Relaxed structures from a DFT study of SiOCH3 adsorbed on Si-terminated TaSi2(10-12)

They can include metastable forms and reference structures, such as a clean host or a free molecule. Learned potentials proposed many of the starting structures, and made any amorphous part.

A slab (CH3OSi61Ta27), relaxed in rev-vdW-DF2 with the first 45 atoms held:
93
Lattice="14.3049 0 0 -4.6427 10.6756 0 0 0 25" pbc="T T F"
Si 10.787 1.638 6
Si 6.519 2.264 6.038
Si -0.298 5.197 6
Si 9.74 5.822 6.038
Si 2.923 8.755 6
Si -1.344 9.381 6.038
Si 13.721 0.529 6.488
Si 2.636 4.087 6.488
Si 5.857 7.646 6.488
Ta 8.317 0.564 6.88
Si 4.068 1.101 6.86
Ta 11.538 4.123 6.88
Si 7.289 4.66 6.86
Ta 0.454 7.681 6.88
Si 10.509 8.218 6.86
Ta 0.257 3.004 7.31
Ta 3.478 6.563 7.31
Ta 6.698 10.121 7.31
Ta 1.67 0.107 7.74
Ta 4.891 3.665 7.74
Ta 8.112 7.224 7.74
Si 9.069 3.049 7.759
Si -2.015 6.607 7.759
Si 1.205 10.166 7.759
Si 12.182 1.921 8.132
Si 1.098 5.48 8.132
Si 4.319 9.038 8.132
Si 6.761 2.045 8.581
Si 2.493 2.671 8.62
Si 9.981 5.604 8.581
Si 5.714 6.229 8.62
Si -1.103 9.162 8.581
Si 8.935 9.788 8.62
Si 9.695 0.936 9.069
Si -1.389 4.494 9.069
Si 1.831 8.053 9.069
Si 0.042 1.508 9.442
Si 3.263 5.067 9.442
Si 6.483 8.625 9.442
Ta 4.291 0.971 9.461
Ta 7.512 4.53 9.461
Ta 10.733 8.088 9.461
Ta 10.536 3.411 9.891
Ta -0.548 6.97 9.891
Ta 2.672 10.528 9.891
Ta 11.958 0.511 10.341
Si 5.043 3.443 10.306
Ta 0.864 4.067 10.3
Si 8.262 7.005 10.314
Ta 4.075 7.626 10.294
Si -2.8 10.574 10.309
Si 8.18 2.328 10.697
Si 11.412 5.879 10.689
Si 0.315 9.44 10.698
Si 12.76 3.09 11.183
Si 5.926 6.017 11.235
Si 1.692 6.634 11.168
Si 9.206 9.595 11.181
Si 4.916 10.202 11.173
Si 2.714 2.462 11.259
Si 5.649 1.363 11.711
Si 8.861 4.926 11.722
Si -2.215 8.455 11.725
Ta 0.296 1.452 12.005
Ta 3.508 4.968 12.028
Ta 6.75 8.525 12.045
Si 10.373 1.94 12.21
Si -0.682 5.492 12.207
Si 2.544 9.041 12.2
Ta 3.332 0.227 12.397
Ta 6.532 3.784 12.373
Ta 9.734 7.361 12.394
Ta 7.911 0.91 12.836
Ta 11.126 4.481 12.835
Ta 0.04 8.032 12.841
Si 1.118 3.844 12.944
Si 4.379 7.375 12.936
Si 12.236 0.377 12.983
Si -3.658 9.869 13.228
Si 4.142 2.66 13.251
Si 7.308 6.165 13.264
Si 12.804 2.713 13.613
Si 8.858 3.312 13.621
Si 1.675 6.208 13.572
Si -2.222 6.855 13.62
Si 4.896 9.759 13.578
Si 1.007 10.425 13.608
Si 8.527 9.058 14.025
O 8.134 8.869 15.618
H 11.975 0.029 16.233
C 8.075 9.953 16.552
H 9.059 10.44 16.653
H 7.775 9.537 17.522

A slab (CH3OSi61Ta27), relaxed in rev-vdW-DF2 with the first 45 atoms held:
93
Lattice="14.3049 0 0 -4.6427 10.6756 0 0 0 25" pbc="T T F"
Si 10.787 1.638 6
Si 6.519 2.264 6.038
Si -0.298 5.197 6
Si 9.74 5.822 6.038
Si 2.923 8.755 6
Si -1.344 9.381 6.038
Si 13.721 0.529 6.488
Si 2.636 4.087 6.488
Si 5.857 7.646 6.488
Ta 8.317 0.564 6.88
Si 4.068 1.101 6.86
Ta 11.538 4.123 6.88
Si 7.289 4.66 6.86
Ta 0.454 7.681 6.88
Si 10.509 8.218 6.86
Ta 0.257 3.004 7.31
Ta 3.478 6.563 7.31
Ta 6.698 10.121 7.31
Ta 1.67 0.107 7.74
Ta 4.891 3.665 7.74
Ta 8.112 7.224 7.74
Si 9.069 3.049 7.759
Si -2.015 6.607 7.759
Si 1.205 10.166 7.759
Si 12.182 1.921 8.132
Si 1.098 5.48 8.132
Si 4.319 9.038 8.132
Si 6.761 2.045 8.581
Si 2.493 2.671 8.62
Si 9.981 5.604 8.581
Si 5.714 6.229 8.62
Si -1.103 9.162 8.581
Si 8.935 9.788 8.62
Si 9.695 0.936 9.069
Si -1.389 4.494 9.069
Si 1.831 8.053 9.069
Si 0.042 1.508 9.442
Si 3.263 5.067 9.442
Si 6.483 8.625 9.442
Ta 4.291 0.971 9.461
Ta 7.512 4.53 9.461
Ta 10.733 8.088 9.461
Ta 10.536 3.411 9.891
Ta -0.548 6.97 9.891
Ta 2.672 10.528 9.891
Ta 11.95 0.516 10.302
Si 5.037 3.449 10.309
Ta 0.859 4.08 10.298
Si 8.274 6.999 10.31
Ta 4.083 7.624 10.294
Si -2.822 10.56 10.312
Si 8.177 2.326 10.706
Si 11.393 5.888 10.698
Si 0.313 9.435 10.699
Si 4.929 10.17 11.144
Si 2.688 2.46 11.235
Si 12.776 3.079 11.166
Si 5.92 6.025 11.249
Si 1.688 6.63 11.171
Si 9.146 9.576 11.257
Si 5.665 1.353 11.636
Si 8.862 4.91 11.725
Si -2.214 8.486 11.719
Ta 0.287 1.412 12.024
Ta 3.506 4.964 12.017
Ta 6.736 8.518 12.031
Si 10.399 1.914 12.19
Si -0.693 5.482 12.207
Si 2.568 9.022 12.218
Ta 3.321 0.253 12.388
Ta 6.528 3.787 12.407
Ta 9.767 7.346 12.388
Ta 7.926 0.897 12.837
Ta 11.132 4.473 12.838
Ta 0.048 8.019 12.845
Si 12.214 0.282 12.942
Si 1.101 3.826 12.944
Si 4.366 7.355 12.945
Si 4.194 2.723 13.25
Si 7.37 6.229 13.238
Si -3.725 9.788 13.247
Si 12.778 2.663 13.573
Si 1.673 6.19 13.581
Si -2.216 6.876 13.626
Si 4.947 9.773 13.555
Si 0.966 10.407 13.551
Si 8.901 3.294 13.656
Si 6.296 2.098 14.468
O 6.301 2.305 16.098
H 4.591 3.441 16.52
H 6.136 4.355 16.488
C 5.664 3.401 16.77
H 5.78 3.236 17.848

A slab (CH3OSi61Ta27), relaxed in rev-vdW-DF2 with the first 45 atoms held:
93
Lattice="14.3049 0 0 -4.6427 10.6756 0 0 0 25" pbc="T T F"
Si 10.787 1.638 6
Si 6.519 2.264 6.038
Si -0.298 5.197 6
Si 9.74 5.822 6.038
Si 2.923 8.755 6
Si -1.344 9.381 6.038
Si 13.721 0.529 6.488
Si 2.636 4.087 6.488
Si 5.857 7.646 6.488
Ta 8.317 0.564 6.88
Si 4.068 1.101 6.86
Ta 11.538 4.123 6.88
Si 7.289 4.66 6.86
Ta 0.454 7.681 6.88
Si 10.509 8.218 6.86
Ta 0.257 3.004 7.31
Ta 3.478 6.563 7.31
Ta 6.698 10.121 7.31
Ta 1.67 0.107 7.74
Ta 4.891 3.665 7.74
Ta 8.112 7.224 7.74
Si 9.069 3.049 7.759
Si -2.015 6.607 7.759
Si 1.205 10.166 7.759
Si 12.182 1.921 8.132
Si 1.098 5.48 8.132
Si 4.319 9.038 8.132
Si 6.761 2.045 8.581
Si 2.493 2.671 8.62
Si 9.981 5.604 8.581
Si 5.714 6.229 8.62
Si -1.103 9.162 8.581
Si 8.935 9.788 8.62
Si 9.695 0.936 9.069
Si -1.389 4.494 9.069
Si 1.831 8.053 9.069
Si 0.042 1.508 9.442
Si 3.263 5.067 9.442
Si 6.483 8.625 9.442
Ta 4.291 0.971 9.461
Ta 7.512 4.53 9.461
Ta 10.733 8.088 9.461
Ta 10.536 3.411 9.891
Ta -0.548 6.97 9.891
Ta 2.672 10.528 9.891
Ta 11.939 0.51 10.294
Si 5.063 3.456 10.308
Ta 0.874 4.068 10.345
Si 8.263 7.002 10.307
Ta 4.084 7.625 10.302
Si -2.823 10.564 10.313
Si 8.181 2.323 10.697
Si 11.401 5.887 10.696
Si 0.328 9.436 10.688
Si 2.765 2.476 11.176
Si 12.776 3.085 11.17
Si 1.676 6.646 11.187
Si 9.147 9.578 11.237
Si 4.913 10.193 11.169
Si 5.93 6.02 11.262
Si 5.656 1.334 11.719
Si 8.87 4.923 11.71
Si -2.225 8.488 11.726
Ta 0.305 1.411 12.042
Ta 3.51 5 12.011
Ta 6.729 8.526 12.027
Si 10.407 1.925 12.201
Si -0.718 5.504 12.204
Si 2.541 9.047 12.206
Ta 3.302 0.245 12.388
Ta 6.557 3.784 12.395
Ta 9.752 7.346 12.373
Ta 7.906 0.914 12.842
Ta 11.129 4.472 12.834
Ta 0.041 8.039 12.835
Si 12.243 0.264 12.936
Si 4.339 7.395 12.947
Si 1.126 3.929 12.991
Si 4.227 2.744 13.215
Si 7.365 6.22 13.25
Si -3.775 9.737 13.266
Si 12.765 2.659 13.578
Si 8.872 3.308 13.608
Si 1.7 6.257 13.62
Si -2.227 6.872 13.623
Si 4.892 9.76 13.572
Si 1.003 10.411 13.619
Si 2.098 1.952 14.014
O 1.691 1.853 15.609
H -2.687 10.534 16.19
C 2.22 0.879 16.518
H 3.316 0.96 16.59
H 1.775 1.073 17.502

A slab (CH3OSi61Ta27), relaxed in rev-vdW-DF2 with the first 45 atoms held:
93
Lattice="14.3049 0 0 -4.6427 10.6756 0 0 0 25" pbc="T T F"
Si 10.787 1.638 6
Si 6.519 2.264 6.038
Si -0.298 5.197 6
Si 9.74 5.822 6.038
Si 2.923 8.755 6
Si -1.344 9.381 6.038
Si 13.721 0.529 6.488
Si 2.636 4.087 6.488
Si 5.857 7.646 6.488
Ta 8.317 0.564 6.88
Si 4.068 1.101 6.86
Ta 11.538 4.123 6.88
Si 7.289 4.66 6.86
Ta 0.454 7.681 6.88
Si 10.509 8.218 6.86
Ta 0.257 3.004 7.31
Ta 3.478 6.563 7.31
Ta 6.698 10.121 7.31
Ta 1.67 0.107 7.74
Ta 4.891 3.665 7.74
Ta 8.112 7.224 7.74
Si 9.069 3.049 7.759
Si -2.015 6.607 7.759
Si 1.205 10.166 7.759
Si 12.182 1.921 8.132
Si 1.098 5.48 8.132
Si 4.319 9.038 8.132
Si 6.761 2.045 8.581
Si 2.493 2.671 8.62
Si 9.981 5.604 8.581
Si 5.714 6.229 8.62
Si -1.103 9.162 8.581
Si 8.935 9.788 8.62
Si 9.695 0.936 9.069
Si -1.389 4.494 9.069
Si 1.831 8.053 9.069
Si 0.042 1.508 9.442
Si 3.263 5.067 9.442
Si 6.483 8.625 9.442
Ta 4.291 0.971 9.461
Ta 7.512 4.53 9.461
Ta 10.733 8.088 9.461
Ta 10.536 3.411 9.891
Ta -0.548 6.97 9.891
Ta 2.672 10.528 9.891
Ta 11.947 0.507 10.295
Si 5.041 3.443 10.312
Ta 0.866 4.075 10.302
Si 8.26 7.008 10.311
Ta 4.079 7.639 10.297
Si -2.811 10.557 10.311
Si 8.176 2.317 10.698
Si 11.397 5.885 10.703
Si 0.309 9.446 10.697
Si 12.792 3.054 11.147
Si 5.906 6.017 11.232
Si 1.692 6.638 11.165
Si 9.141 9.583 11.249
Si 4.909 10.189 11.17
Si 2.704 2.459 11.258
Si 8.883 4.911 11.638
Si 5.649 1.368 11.719
Si -2.222 8.467 11.724
Ta 0.293 1.4 12.031
Ta 3.507 4.97 12.024
Ta 6.726 8.521 12.017
Si 10.43 1.907 12.215
Si -0.685 5.473 12.189
Si 2.528 9.041 12.207
Ta 3.326 0.228 12.388
Ta 6.542 3.811 12.389
Ta 9.749 7.344 12.41
Ta 7.912 0.902 12.844
Ta 11.146 4.457 12.834
Ta 0.049 8.031 12.837
Si 12.226 0.237 12.947
Si 1.128 3.839 12.942
Si 4.321 7.384 12.943
Si 4.14 2.671 13.247
Si -3.711 9.788 13.236
Si 7.408 6.283 13.254
Si 12.799 2.648 13.557
Si 8.832 3.288 13.553
Si 1.695 6.222 13.572
Si 4.895 9.749 13.579
Si 1.007 10.434 13.626
Si -2.182 6.853 13.655
Si 9.486 5.656 14.466
O 9.494 5.877 16.094
H 10.342 4.08 16.777
C 10.323 5.156 17.016
H 11.352 5.547 16.984
H 9.905 5.301 18.019

A slab (CH3OSi61Ta27), relaxed in rev-vdW-DF2 with the first 45 atoms held:
93
Lattice="14.3049 0 0 -4.6427 10.6756 0 0 0 25" pbc="T T F"
Si 10.787 1.638 6
Si 6.519 2.264 6.038
Si -0.298 5.197 6
Si 9.74 5.822 6.038
Si 2.923 8.755 6
Si -1.344 9.381 6.038
Si 13.721 0.529 6.488
Si 2.636 4.087 6.488
Si 5.857 7.646 6.488
Ta 8.317 0.564 6.88
Si 4.068 1.101 6.86
Ta 11.538 4.123 6.88
Si 7.289 4.66 6.86
Ta 0.454 7.681 6.88
Si 10.509 8.218 6.86
Ta 0.257 3.004 7.31
Ta 3.478 6.563 7.31
Ta 6.698 10.121 7.31
Ta 1.67 0.107 7.74
Ta 4.891 3.665 7.74
Ta 8.112 7.224 7.74
Si 9.069 3.049 7.759
Si -2.015 6.607 7.759
Si 1.205 10.166 7.759
Si 12.182 1.921 8.132
Si 1.098 5.48 8.132
Si 4.319 9.038 8.132
Si 6.761 2.045 8.581
Si 2.493 2.671 8.62
Si 9.981 5.604 8.581
Si 5.714 6.229 8.62
Si -1.103 9.162 8.581
Si 8.935 9.788 8.62
Si 9.695 0.936 9.069
Si -1.389 4.494 9.069
Si 1.831 8.053 9.069
Si 0.042 1.508 9.442
Si 3.263 5.067 9.442
Si 6.483 8.625 9.442
Ta 4.291 0.971 9.461
Ta 7.512 4.53 9.461
Ta 10.733 8.088 9.461
Ta 10.536 3.411 9.891
Ta -0.548 6.97 9.891
Ta 2.672 10.528 9.891
Ta 11.958 0.511 10.34
Si 5.044 3.444 10.307
Ta 0.864 4.067 10.3
Si 8.26 7.006 10.315
Ta 4.075 7.627 10.292
Si -2.799 10.572 10.309
Si 8.18 2.329 10.697
Si 11.414 5.877 10.687
Si 0.316 9.441 10.697
Si 12.762 3.087 11.182
Si 5.928 6.023 11.248
Si 1.692 6.635 11.169
Si 9.199 9.588 11.176
Si 4.915 10.206 11.171
Si 2.711 2.461 11.26
Si 5.648 1.364 11.71
Si 8.863 4.924 11.72
Si -2.204 8.453 11.718
Ta 0.293 1.444 12.008
Ta 3.508 4.967 12.027
Ta 6.747 8.528 12.052
Si 10.372 1.939 12.215
Si -0.679 5.49 12.205
Si 2.542 9.042 12.197
Ta 3.332 0.226 12.397
Ta 6.532 3.787 12.377
Ta 9.754 7.356 12.381
Ta 7.909 0.912 12.835
Ta 11.128 4.48 12.835
Ta 0.045 8.033 12.842
Si 1.117 3.839 12.945
Si 4.368 7.373 12.932
Si 12.236 0.387 12.978
Si 4.144 2.66 13.25
Si -3.669 9.847 13.216
Si 7.337 6.179 13.27
Si 12.809 2.72 13.616
Si 8.859 3.314 13.623
Si 1.671 6.201 13.573
Si -2.214 6.854 13.619
Si 4.88 9.751 13.572
Si 1.007 10.425 13.608
Si 8.509 9.041 14.022
O 8.31 8.895 15.649
H 6.445 7.989 15.941
C 7.083 8.779 16.373
H 6.535 9.734 16.365
H 7.334 8.515 17.408
